Relaxed point defects in GeS (P21/m)

Each is one defect in a periodic cell, named by the atoms that it adds and removes. Nearby atoms may have rearranged, and its site needn't be the most stable one. Unless it was free, the lattice is the bulk crystal's, which may come from another functional.

One S vacancy (Ge24S23, charge +2), relaxed in r2SCAN+rVV10:
47
Lattice="-6.9828 3.6304 -5.3788 -3.1676 0 10.742 8.5666 7.2607 0.0078" pbc="T T T"
Ge 1.776 9.69 -3.521
S -1.873 6.314 -2.806
S 3.386 8.177 -2.634
Ge -0.383 4.495 -2.106
Ge -0.55 8.208 -2.092
S 1.565 2.708 -0.226
S 1.567 6.428 -0.19
Ge 3.182 8.208 -0.248
Ge 3.174 4.571 -0.141
S 1.638 10.075 -0.116
S -1.565 0.902 0.146
Ge -3.102 2.738 0.105
Ge 5.397 6.371 0.149
Ge -3.056 6.36 0.159
S -1.5 8.184 0.168
S -1.288 4.428 0.28
Ge -5.465 4.541 0.613
Ge 0.236 2.951 1.8
Ge 0.493 6.452 2.041
Ge 0.477 9.928 2.09
S -3.562 2.729 2.47
S 4.957 6.343 2.5
S -3.481 6.39 2.513
S 1.794 4.519 2.721
S 1.979 8.195 2.84
S -6.681 4.549 2.876
Ge -2.032 8.23 3.249
Ge -2.146 0.894 3.268
Ge -2.12 4.525 3.269
Ge 1.613 4.489 5.109
S 0.034 2.665 5.249
S 0.007 6.304 5.194
Ge 1.613 8.146 5.199
S 0.012 10.005 5.191
Ge -6.949 4.536 5.298
S -3.144 0.91 5.545
Ge -4.756 2.702 5.53
S -3.105 4.498 5.52
Ge 3.807 6.366 5.516
Ge -4.656 6.353 5.579
S -2.953 8.246 5.623
Ge -1.071 6.23 7.417
Ge -1.106 2.791 7.46
S -5.112 2.776 7.894
S 3.437 6.337 7.881
S 0.408 4.512 8.232
Ge -3.694 0.915 8.608

One S vacancy (Ge24S23, charge -2), loosely relaxed in r2SCAN+rVV10:
47
Lattice="-6.9828 3.6304 -5.3788 -3.1676 0 10.742 8.5666 7.2607 0.0078" pbc="T T T"
Ge 2.073 9.98 -3.194
S -1.953 6.337 -2.864
S -5.101 4.57 -2.446
S 3.542 8.189 -2.437
Ge -0.471 4.542 -2.092
Ge -0.533 8.182 -2.085
Ge 3.189 4.502 -0.161
S 1.507 2.735 -0.137
Ge -5.498 4.582 -0.053
S 1.552 6.371 -0.063
Ge 3.194 8.126 -0.083
S 1.571 9.934 -0.117
Ge -3.322 2.869 0.1
S -1.568 4.547 0.122
Ge -3.226 6.349 0.133
S -1.583 8.119 0.149
S -1.528 0.838 0.153
Ge 5.409 6.382 0.156
Ge 0.46 2.702 2.103
Ge 0.486 10.05 2.094
Ge 0.497 6.358 2.186
S -3.569 2.743 2.49
S -3.564 6.336 2.507
S 5.046 6.372 2.527
S -6.704 4.573 2.818
S 1.87 4.497 2.941
S 1.904 8.168 2.944
Ge -2.075 0.978 3.246
Ge -2.132 4.534 3.268
Ge -2.136 8.164 3.284
Ge -7.01 4.557 5.174
Ge 1.5 4.498 5.329
S -0.056 6.411 5.283
Ge 1.557 8.201 5.306
S -0.086 9.996 5.29
S -2.896 1.033 5.511
Ge -4.612 2.675 5.503
S -3.105 4.575 5.524
Ge 3.65 6.187 5.517
Ge -4.784 6.357 5.516
S -3.153 8.121 5.529
Ge -0.301 2.687 6.213
Ge -1.041 6.303 7.548
S -5.045 2.726 7.864
S 3.421 6.333 7.904
S 0.362 4.552 8.276
Ge -3.664 0.856 8.682

One S vacancy (Ge24S23, charge +1, atomic moments summing to 0.5 μB), loosely relaxed in r2SCAN+rVV10:
47
Lattice="-6.9828 3.6304 -5.3788 -3.1676 0 10.742 8.5666 7.2607 0.0078" pbc="T T T"
Ge 2.157 10.184 -3.306
S -1.903 6.349 -2.863
S 3.474 8.287 -2.562
Ge -0.448 4.538 -2.106
Ge -0.5 8.201 -2.135
S 1.552 2.698 -0.186
Ge 3.185 4.565 -0.167
S 1.577 6.397 -0.18
Ge 3.183 8.213 -0.197
S 1.547 10.047 -0.133
Ge -3.082 2.754 0.079
Ge -3.069 6.347 0.094
Ge 5.393 6.373 0.126
S -1.531 0.898 0.155
S -1.388 4.484 0.209
S -1.504 8.155 0.158
Ge -5.574 4.533 0.522
Ge 0.563 2.543 2.027
Ge 0.515 6.302 2.061
Ge 0.444 9.916 2.123
S -3.544 2.728 2.462
S 4.985 6.343 2.484
S -3.498 6.352 2.478
S 1.899 4.415 2.812
S -6.69 4.55 2.838
S 1.942 8.148 2.836
Ge -2.079 4.519 3.229
Ge -2.155 0.897 3.253
Ge -2.1 8.182 3.264
S -0.053 2.684 5.227
Ge 1.585 4.473 5.177
S -0.013 6.337 5.19
Ge 1.606 8.123 5.198
S -0.03 9.995 5.186
Ge -7.005 4.521 5.331
S -3.154 0.895 5.524
Ge -4.741 2.735 5.497
S -3.092 4.517 5.508
Ge 3.806 6.339 5.505
Ge -4.691 6.36 5.494
S -3.095 8.193 5.544
Ge -1.081 6.39 7.428
Ge -1.151 2.802 7.484
S -5.114 2.765 7.878
S 3.433 6.352 7.87
S 0.348 4.565 8.204
Ge -3.701 0.918 8.604

One S vacancy (Ge24S23, charge -1, atomic moments summing to 0.6 μB), loosely relaxed in r2SCAN+rVV10:
47
Lattice="-6.9828 3.6304 -5.3788 -3.1676 0 10.742 8.5666 7.2607 0.0078" pbc="T T T"
Ge 2.079 9.988 -3.215
S -1.943 6.345 -2.863
S 3.529 8.164 -2.476
S -5.087 4.578 -2.447
Ge -0.484 4.531 -2.117
Ge -0.514 8.182 -2.099
S 1.501 2.744 -0.153
Ge 3.171 4.488 -0.169
S 1.55 6.361 -0.105
Ge 3.19 8.128 -0.123
S 1.585 9.98 -0.118
Ge -5.458 4.61 -0.043
Ge -3.306 2.865 0.109
S -1.562 4.551 0.127
Ge -3.179 6.356 0.13
Ge 5.424 6.385 0.143
S -1.564 8.169 0.147
S -1.533 0.861 0.177
Ge 0.469 2.707 2.116
Ge 0.499 6.342 2.149
Ge 0.498 10.021 2.082
S -3.585 2.738 2.487
S -3.54 6.334 2.503
S 5.048 6.365 2.51
S -6.649 4.549 2.835
S 1.895 4.507 2.921
S 1.918 8.168 2.901
Ge -2.117 0.965 3.262
Ge -2.13 4.517 3.263
Ge -2.111 8.16 3.287
Ge -7.029 4.573 5.212
Ge 1.523 4.518 5.303
S -0.028 6.392 5.255
Ge 1.579 8.204 5.25
S -0.072 9.997 5.271
S -3.1 0.926 5.516
Ge -4.709 2.701 5.517
S -3.116 4.535 5.526
Ge 3.706 6.26 5.545
Ge -4.766 6.351 5.514
S -3.137 8.121 5.53
Ge -0.401 2.693 6.591
Ge -1.044 6.298 7.497
S -5.098 2.728 7.876
S 3.442 6.343 7.914
S 0.399 4.51 8.225
Ge -3.67 0.889 8.697

One Ge vacancy (Ge23S24, charge -2), loosely relaxed in r2SCAN+rVV10:
47
Lattice="-6.9828 3.6304 -5.3788 -3.1676 0 10.742 8.5666 7.2607 0.0078" pbc="T T T"
Ge 2.213 10.087 -3.185
S -1.934 6.356 -2.877
S -4.864 4.516 -2.608
S 3.565 8.19 -2.436
Ge -0.49 4.547 -2.117
Ge -0.433 8.17 -2.037
S 1.521 2.735 -0.175
S 1.401 9.918 -0.187
Ge 3.139 4.529 -0.142
S 1.526 6.346 -0.144
Ge 3.054 8.277 -0.075
S -1.557 0.928 0.11
Ge -3.154 2.74 0.12
S -1.478 4.523 0.137
Ge -3.222 6.311 0.079
S -1.612 8.089 0.142
Ge 5.377 6.374 0.166
Ge 0.488 9.986 2.016
Ge 0.503 6.298 2.105
Ge 0.619 2.571 2.184
S -3.419 2.713 2.534
S -3.554 6.344 2.475
S 5.151 6.373 2.553
S -6.645 4.532 2.808
S 1.954 4.507 2.9
S 1.925 8.147 2.854
Ge -2.122 8.148 3.244
Ge -2.052 4.558 3.31
Ge -1.942 0.92 3.356
S -0.179 2.824 5.207
Ge -7.04 4.533 5.226
S -0.045 6.398 5.243
Ge 1.569 8.18 5.203
S -0.062 9.966 5.199
Ge 1.479 4.439 5.259
S -3.115 0.883 5.545
Ge -4.763 2.731 5.482
S -3.184 4.568 5.503
Ge 3.798 6.342 5.481
Ge -4.81 6.365 5.504
S -3.167 8.171 5.484
Ge -1.08 2.73 7.408
Ge -1.05 6.408 7.505
S -5.084 2.711 7.853
S 3.457 6.351 7.854
S 0.354 4.568 8.247
Ge -3.645 0.899 8.605

One interstitial S atom (Ge24S25, charge -2), loosely relaxed in r2SCAN+rVV10:
49
Lattice="-6.9828 3.6304 -5.3788 -3.1676 0 10.742 8.5666 7.2607 0.0078" pbc="T T T"
Ge 2.035 9.997 -3.216
S -1.893 6.433 -2.79
S 3.56 8.172 -2.509
S -5.148 4.572 -2.429
Ge -0.519 4.543 -2.019
Ge -0.422 8.152 -2.041
S 1.627 9.884 -0.261
Ge 3.122 4.495 -0.065
S 1.597 6.386 -0.097
Ge 3.269 8.128 -0.146
Ge -5.371 4.539 -0.033
S 1.169 3.072 0.074
S -1.526 0.905 0.209
Ge -3.213 2.742 0.248
S -1.645 4.57 0.178
Ge -3.228 6.343 0.226
Ge 5.509 6.296 0.223
S -1.463 8.14 0.218
Ge 0.58 9.96 1.889
Ge 0.554 6.357 2.168
Ge 0.413 2.788 2.332
S -6.363 4.433 2.397
S -3.462 2.685 2.619
S -3.56 6.324 2.586
S 5.132 6.345 2.589
S 1.989 8.131 2.908
S 1.983 4.564 2.969
Ge -1.974 0.882 3.366
Ge -2.065 4.557 3.355
Ge -2.074 8.154 3.393
Ge -7.977 4.688 4.393
S 0.044 2.836 5.189
S -0.326 9.855 5.162
Ge 1.66 4.618 5.318
S -0.037 6.387 5.266
Ge 1.521 8.279 5.251
Ge -4.746 2.786 5.539
Ge -4.811 6.279 5.54
S -3.001 4.532 5.612
Ge 4.019 6.383 5.557
S -3 8.198 5.636
S -2.804 0.771 5.651
S -6.385 4.484 5.989
Ge -0.973 2.604 7.385
Ge -1.077 6.35 7.499
S 3.47 6.312 7.914
S -5.045 2.644 7.962
S 0.339 4.507 8.311
Ge -3.693 0.845 8.719

One interstitial S atom (Ge24S25, charge -1, atomic moments summing to 0.7 μB), loosely relaxed in r2SCAN+rVV10:
49
Lattice="-6.9828 3.6304 -5.3788 -3.1676 0 10.742 8.5666 7.2607 0.0078" pbc="T T T"
Ge 2.036 9.975 -3.16
S -1.863 6.466 -2.812
S 3.575 8.189 -2.483
S -5.127 4.575 -2.389
Ge -0.497 4.574 -2.039
Ge -0.414 8.181 -2.045
S 1.61 9.894 -0.206
Ge 3.162 4.504 -0.12
S 1.607 6.365 -0.1
Ge 3.267 8.125 -0.118
S 1.231 2.991 -0.046
Ge -5.414 4.538 -0.037
S -1.506 0.912 0.199
Ge -3.18 2.728 0.24
S -1.604 4.561 0.173
Ge -3.207 6.337 0.23
Ge 5.516 6.316 0.213
S -1.5 8.114 0.2
Ge 0.476 9.906 1.9
Ge 0.559 6.343 2.164
Ge 0.442 2.777 2.29
S -3.47 2.699 2.607
S -6.598 4.488 2.558
S -3.556 6.313 2.582
S 5.121 6.356 2.576
S 1.993 4.544 2.949
S 1.977 8.144 2.899
Ge -2.05 4.551 3.337
Ge -1.998 0.884 3.361
Ge -2.069 8.144 3.367
Ge -7.928 4.58 4.534
S -0.01 2.818 5.186
Ge 1.572 8.225 5.249
S -0.307 9.814 5.196
Ge 1.64 4.597 5.305
S -0.017 6.385 5.259
Ge -4.731 2.792 5.539
Ge -4.759 6.318 5.522
S -2.843 0.752 5.631
S -2.981 4.539 5.6
Ge 3.979 6.372 5.566
S -2.995 8.217 5.626
S -6.349 4.511 6.076
Ge -1.108 2.749 7.314
Ge -1.07 6.39 7.496
S 3.491 6.324 7.926
S -4.994 2.645 7.96
S 0.331 4.531 8.252
Ge -3.648 0.855 8.703

One interstitial Ge atom (Ge25S24, charge +4), loosely relaxed in r2SCAN+rVV10:
49
Lattice="-6.9828 3.6304 -5.3788 -3.1676 0 10.742 8.5666 7.2607 0.0078" pbc="T T T"
Ge -3.263 4.496 -3.427
Ge 1.962 9.849 -3.299
S -1.872 6.237 -2.968
S 3.535 8.21 -2.575
S -5.264 4.548 -2.418
Ge -0.274 4.555 -2.037
Ge -0.486 8.352 -1.986
S 1.433 2.795 -0.198
Ge 3.215 4.579 -0.186
S 1.594 6.365 -0.187
Ge 3.188 8.165 -0.193
S 1.511 9.979 -0.165
Ge -3.124 2.714 0.129
Ge -5.46 4.534 0.113
S -1.453 4.522 0.142
S -1.557 0.861 0.179
Ge 5.404 6.317 0.186
Ge -3.103 6.354 0.159
S -1.555 8.219 0.16
Ge 0.355 2.929 2.079
Ge 0.561 6.376 2.074
Ge 0.536 9.908 2.108
S -3.465 2.74 2.514
S -3.444 6.319 2.523
S 5.064 6.385 2.559
S 1.966 4.531 2.822
S 2.019 8.169 2.844
S -6.561 4.538 2.895
Ge -1.968 4.524 3.229
Ge -2.031 0.932 3.291
Ge -1.995 8.109 3.294
Ge -7.398 4.571 5.015
S -0.233 10.019 5.108
Ge -4.557 2.721 5.229
S -0.009 2.722 5.217
Ge 1.633 4.544 5.196
S 0.009 6.342 5.168
Ge 1.604 8.121 5.19
Ge -4.566 6.335 5.276
S -3.079 0.907 5.54
S -2.944 4.513 5.471
Ge 3.815 6.394 5.595
S -3.074 8.124 5.557
Ge -1.048 2.802 7.427
Ge -1.027 6.328 7.415
S -4.994 2.804 7.782
S 3.516 6.293 7.965
S 0.431 4.555 8.198
Ge -3.639 0.724 8.796

One interstitial Ge atom (Ge25S24, charge +2), relaxed in r2SCAN+rVV10:
49
Lattice="-6.9828 3.6304 -5.3788 -3.1676 0 10.742 8.5666 7.2607 0.0078" pbc="T T T"
Ge -3.753 6.32 -3.518
Ge 2.044 9.858 -3.347
S -1.451 6.412 -2.806
S -5.262 4.576 -2.488
S 3.544 8.17 -2.531
Ge -0.307 8.384 -1.957
Ge -0.306 4.34 -1.942
S 1.321 2.7 -0.244
Ge 3.06 4.572 -0.178
S 1.497 6.401 -0.187
Ge 3.163 8.197 -0.172
Ge -5.438 4.579 -0.064
S 1.539 10.037 -0.14
Ge -3.2 2.713 0.134
Ge -3.074 6.363 0.115
S -1.607 0.871 0.164
S -1.514 4.49 0.203
Ge 5.381 6.327 0.19
S -1.454 8.191 0.206
Ge 0.399 6.461 2.011
Ge 0.102 2.709 2.068
Ge 0.484 9.988 2.089
S -3.644 2.736 2.493
S -3.541 6.363 2.467
S 5.046 6.334 2.558
S 1.716 4.482 2.842
S 1.913 8.163 2.813
S -6.6 4.538 2.877
Ge -2.155 4.515 3.225
Ge -2.085 8.191 3.201
Ge -2.183 0.977 3.278
Ge -7.053 4.456 5.184
S -0.003 6.34 5.219
Ge 1.617 8.126 5.181
S -0.049 9.937 5.205
S -0.073 2.742 5.264
Ge 1.572 4.51 5.282
Ge -4.511 6.379 5.432
S -3.168 0.946 5.528
S -3.059 4.495 5.504
Ge 3.826 6.377 5.521
S -3.017 8.205 5.503
Ge -4.789 2.76 5.58
Ge -1.045 6.331 7.442
Ge -1.075 2.708 7.522
S -5.101 2.755 7.94
S 3.413 6.327 7.867
S 0.385 4.508 8.262
Ge -3.706 0.876 8.657

One interstitial Ge atom (Ge25S24, charge +3, atomic moments summing to 0.7 μB), relaxed in r2SCAN+rVV10:
49
Lattice="-6.9828 3.6304 -5.3788 -3.1676 0 10.742 8.5666 7.2607 0.0078" pbc="T T T"
Ge -3.81 6.346 -3.504
Ge 2.062 9.861 -3.349
S -1.525 6.378 -2.847
S -5.29 4.631 -2.501
S 3.552 8.174 -2.539
Ge -0.342 8.358 -1.977
Ge -0.316 4.339 -1.938
S 1.287 2.721 -0.282
Ge 3.046 4.539 -0.201
S 1.529 6.389 -0.183
Ge 3.181 8.196 -0.18
S 1.552 10.034 -0.155
Ge -5.435 4.574 -0.058
Ge -3.201 2.708 0.148
Ge -3.092 6.363 0.145
S -1.615 0.849 0.169
S -1.528 4.502 0.199
Ge 5.387 6.302 0.195
S -1.461 8.178 0.202
Ge 0.425 6.468 2.003
Ge 0.038 2.728 2.051
Ge 0.503 9.987 2.076
S -3.655 2.734 2.498
S -3.521 6.371 2.493
S 5.038 6.317 2.557
S 1.927 8.164 2.808
S -6.584 4.545 2.869
S 1.695 4.456 2.853
Ge -2.152 4.503 3.228
Ge -2.06 8.201 3.226
Ge -2.195 0.974 3.274
Ge -7.061 4.501 5.168
S 0 6.34 5.215
Ge 1.624 8.134 5.178
S -0.024 9.96 5.208
S -0.065 2.734 5.298
Ge 1.569 4.512 5.306
Ge -4.488 6.371 5.398
S -3.18 0.966 5.525
S -3.032 4.497 5.518
Ge 3.825 6.373 5.535
S -2.993 8.201 5.525
Ge -4.774 2.776 5.592
Ge -1.039 6.332 7.436
Ge -1.068 2.709 7.526
S -5.072 2.749 7.945
S 3.423 6.325 7.881
S 0.398 4.506 8.254
Ge -3.689 0.861 8.667

One interstitial Ge atom (Ge25S24, charge +1, atomic moments summing to 0.5 μB), loosely relaxed in r2SCAN+rVV10:
49
Lattice="-6.9828 3.6304 -5.3788 -3.1676 0 10.742 8.5666 7.2607 0.0078" pbc="T T T"
Ge -3.676 6.331 -3.575
Ge 1.996 9.864 -3.332
S -1.459 6.418 -2.826
S -5.237 4.557 -2.516
S 3.515 8.165 -2.527
Ge -0.295 4.343 -1.922
Ge -0.304 8.391 -1.944
S 1.287 2.751 -0.271
S 1.426 6.413 -0.188
Ge 3.141 8.175 -0.166
Ge -5.43 4.569 -0.071
Ge 3.083 4.63 -0.15
S 1.541 10.032 -0.138
Ge -3.193 2.707 0.134
Ge -3.123 6.367 0.111
S -1.557 0.893 0.19
S -1.548 4.502 0.194
Ge 5.426 6.31 0.172
S -1.482 8.203 0.202
Ge 0.166 2.702 2.025
Ge 0.386 6.457 2.032
Ge 0.484 10.005 2.093
S -3.625 2.723 2.492
S 5.044 6.323 2.546
S -3.541 6.363 2.468
S 1.759 4.509 2.843
S 1.894 8.163 2.829
S -6.59 4.537 2.863
Ge -2.144 4.513 3.221
Ge -2.068 8.193 3.221
Ge -2.173 0.948 3.284
Ge -7.101 4.459 5.185
S -0.027 6.321 5.222
Ge 1.567 8.126 5.199
S -0.121 9.922 5.191
S -0.041 2.741 5.263
Ge 1.597 4.529 5.259
Ge -4.523 6.358 5.425
S -3.175 0.945 5.526
S -3.062 4.484 5.508
Ge 3.812 6.373 5.535
S -2.969 8.162 5.517
Ge -4.799 2.77 5.585
Ge -1.059 2.704 7.508
Ge -1.053 6.314 7.451
S -5.082 2.753 7.949
S 3.422 6.332 7.894
S 0.386 4.504 8.273
Ge -3.68 0.88 8.675

S in place of one Ge atom (Ge23S25, charge +2), loosely relaxed in r2SCAN+rVV10:
48
Lattice="-6.9828 3.6304 -5.3788 -3.1676 0 10.742 8.5666 7.2607 0.0078" pbc="T T T"
Ge 2.104 9.901 -3.303
S -1.978 6.355 -2.885
S 3.59 8.121 -2.604
S -4.954 4.474 -2.357
Ge -0.552 4.51 -2.106
Ge -0.551 8.156 -2.108
S -5.337 4.162 -0.34
Ge 3.381 8.03 -0.3
Ge 3.209 4.547 -0.206
S 1.825 9.939 -0.179
S 1.652 6.433 -0.123
S 1.618 2.777 -0.02
S -1.686 4.427 0.107
S -1.581 8.14 0.128
S -1.497 0.839 0.169
Ge -3.23 6.402 0.154
Ge -3.135 2.578 0.273
Ge 5.432 6.345 0.253
Ge 0.541 6.378 2.11
Ge 0.48 10.023 2.204
Ge 0.55 2.78 2.268
S -3.528 6.415 2.518
S 5 6.361 2.536
S -3.529 2.746 2.566
S -6.65 4.584 2.806
S 1.971 4.587 2.91
S 1.946 8.22 2.861
Ge -2.101 8.213 3.232
Ge -2.084 0.929 3.305
Ge -2.042 4.6 3.328
S -0.296 2.956 5.144
Ge -6.925 4.595 5.163
S -0.085 6.459 5.187
Ge 1.599 8.178 5.213
S 0.004 10.054 5.247
Ge 1.435 4.534 5.261
S -3.14 0.873 5.519
Ge -4.742 2.726 5.492
S -3.141 4.603 5.528
Ge -4.758 6.369 5.51
Ge 3.766 6.351 5.513
S -3.134 8.203 5.519
Ge -1.162 2.769 7.383
Ge -1.122 6.332 7.43
S -5.125 2.704 7.851
S 3.425 6.377 7.87
S 0.324 4.533 8.192
Ge -3.68 0.901 8.586

S in place of one Ge atom (Ge23S25, charge +1, atomic moments summing to 0.7 μB), loosely relaxed in r2SCAN+rVV10:
48
Lattice="-6.9828 3.6304 -5.3788 -3.1676 0 10.742 8.5666 7.2607 0.0078" pbc="T T T"
Ge 2.098 9.884 -3.301
S -1.966 6.35 -2.88
S 3.572 8.125 -2.55
S -4.992 4.493 -2.368
Ge -0.506 4.531 -2.102
Ge -0.553 8.167 -2.121
S -5.379 4.226 -0.354
Ge 3.175 4.532 -0.156
Ge 3.314 8.069 -0.206
S 1.741 10 -0.197
S 1.6 6.422 -0.127
S 1.578 2.724 -0.034
S -1.536 4.51 0.147
Ge -3.192 6.374 0.141
S -1.575 8.147 0.127
S -1.444 0.803 0.165
Ge -3.043 2.629 0.185
Ge 5.446 6.341 0.182
Ge 0.52 6.382 2.112
Ge 0.511 2.77 2.233
Ge 0.48 10.025 2.185
S -3.491 2.749 2.529
S -3.542 6.407 2.499
S 5.016 6.359 2.505
S -6.658 4.585 2.803
S 1.943 4.572 2.903
S 1.952 8.22 2.865
Ge -2.109 8.187 3.234
Ge -2.082 0.926 3.289
Ge -2.048 4.58 3.333
S -0.356 2.996 5.152
Ge -6.92 4.582 5.161
S -0.053 6.448 5.214
Ge 1.619 8.173 5.228
Ge 1.435 4.514 5.265
S 0.02 10.025 5.255
S -3.136 0.868 5.512
Ge -4.744 2.725 5.507
S -3.163 4.59 5.523
Ge 3.775 6.345 5.504
Ge -4.765 6.359 5.504
S -3.114 8.155 5.517
Ge -1.179 2.784 7.397
Ge -1.105 6.341 7.454
S -5.107 2.712 7.88
S 3.429 6.362 7.868
S 0.313 4.528 8.224
Ge -3.669 0.886 8.6

Ge in place of one S atom (Ge25S23, charge -2), loosely relaxed in r2SCAN+rVV10:
48
Lattice="-6.9828 3.6304 -5.3788 -3.1676 0 10.742 8.5666 7.2607 0.0078" pbc="T T T"
Ge 2.119 9.997 -3.231
S -1.96 6.358 -2.915
S -4.966 4.509 -2.498
S 3.554 8.17 -2.468
Ge -0.499 4.541 -2.133
Ge -0.533 8.187 -2.145
Ge 3.175 4.524 -0.159
S 1.562 9.945 -0.155
S 1.548 2.724 -0.123
Ge -5.486 4.604 -0.142
S 1.561 6.372 -0.138
Ge 3.197 8.139 -0.109
S -1.547 0.881 0.099
Ge -3.194 2.786 0.147
S -1.535 4.532 0.11
S -1.571 8.137 0.107
Ge -3.225 6.34 0.155
Ge 5.395 6.374 0.173
Ge 0.531 6.34 2.119
Ge 0.478 9.98 2.077
Ge 0.578 2.694 2.181
S 5.077 6.345 2.508
S -3.506 6.357 2.495
S -3.364 2.751 2.565
S 1.995 4.546 2.845
S -6.71 4.552 2.85
S 1.948 8.191 2.871
Ge -2.132 8.168 3.2
Ge -1.893 1.053 3.442
Ge -1.897 4.451 3.4
Ge -0.297 2.752 5.07
Ge 1.503 4.484 5.205
Ge -6.991 4.552 5.214
S -0.006 6.444 5.229
Ge 1.61 8.199 5.24
S -0.037 9.99 5.245
S -3.121 0.884 5.545
Ge -4.691 2.714 5.48
S -3.098 4.581 5.544
Ge 3.722 6.257 5.452
Ge -4.757 6.374 5.467
S -3.135 8.155 5.477
Ge -1.215 2.722 7.443
Ge -1.076 6.376 7.477
S -5.091 2.729 7.844
S 3.413 6.339 7.828
S 0.288 4.531 8.222
Ge -3.682 0.896 8.599

Ge in place of one S atom (Ge25S23, charge -1, atomic moments summing to 0.6 μB), relaxed in r2SCAN+rVV10:
48
Lattice="-6.9828 3.6304 -5.3788 -3.1676 0 10.742 8.5666 7.2607 0.0078" pbc="T T T"
Ge 2.142 9.983 -3.24
S -1.958 6.379 -2.889
S -4.932 4.49 -2.507
S 3.561 8.152 -2.479
Ge -0.503 4.542 -2.12
Ge -0.511 8.183 -2.113
Ge 3.17 4.516 -0.176
Ge -5.45 4.567 -0.171
S 1.577 9.953 -0.162
S 1.556 2.725 -0.117
S 1.552 6.37 -0.149
Ge 3.195 8.138 -0.117
S -1.522 0.891 0.131
Ge -3.187 2.771 0.138
S -1.518 4.515 0.135
Ge -3.196 6.327 0.14
S -1.549 8.141 0.132
Ge 5.425 6.383 0.154
Ge 0.526 6.35 2.098
Ge 0.497 9.987 2.073
Ge 0.616 2.691 2.211
S -3.459 2.751 2.541
S -3.508 6.349 2.495
S 5.087 6.38 2.508
S -6.697 4.569 2.843
S 2.025 4.576 2.837
S 1.95 8.188 2.855
Ge -2.115 8.177 3.222
Ge -2.033 0.988 3.384
Ge -2.018 4.511 3.355
Ge -0.205 2.742 5.117
Ge 1.509 4.536 5.156
Ge -6.98 4.558 5.202
S -0.013 6.434 5.208
Ge 1.612 8.188 5.218
S -0.013 9.987 5.244
S -3.155 0.891 5.54
Ge -4.748 2.726 5.502
S -3.133 4.561 5.543
Ge 3.741 6.281 5.497
Ge -4.767 6.382 5.495
S -3.13 8.161 5.492
Ge -1.238 2.707 7.461
Ge -1.076 6.367 7.47
S -5.103 2.719 7.865
S 3.412 6.33 7.856
S 0.278 4.509 8.204
Ge -3.671 0.906 8.621
